Relaxed crystal structures

NiTiWO6 (P42nm), relaxed in r2SCAN+U:
{"group": "P4_2nm", "cell": {"a": 4.649, "c": 8.897}, "sites": [["Ni", "2a", 0, 0, 0], ["Ti", "2a", 0, 0, 0.3287], ["W", "2a", 0, 0, 0.6661], ["O", "4c", 0.3113, 0.3113, 0.0022], ["O", "4c", 0.2979, 0.2979, 0.3198], ["O", "4c", 0.2933, 0.2933, 0.6731]]}

LiNiSbO4 (Imma), relaxed in r2SCAN+U:
{"group": "Imma", "cell": {"a": 5.969, "b": 6.144, "c": 8.543}, "sites": [["Li", "4e", 0, 0.25, 0.6426], ["Ni", "4c", 0.25, 0.25, 0.25], ["Sb", "4a", 0, 0, 0], ["O", "8h", 0, 0.0191, 0.2269], ["O", "8i", 0.226, 0.25, 0.0021]]}

SrNi2(AsO4)2 (R-3), relaxed in r2SCAN+U:
{"group": "R-3", "cell": {"a": 4.939, "c": 22.306}, "sites": [["Sr", "3a", 0, 0, 0], ["Ni", "6c", 0, 0, 0.17], ["As", "6c", 0, 0, 0.4216], ["O", "6c", 0, 0, 0.3474], ["O", "18f", 0.0113, 0.3308, 0.1123]]}
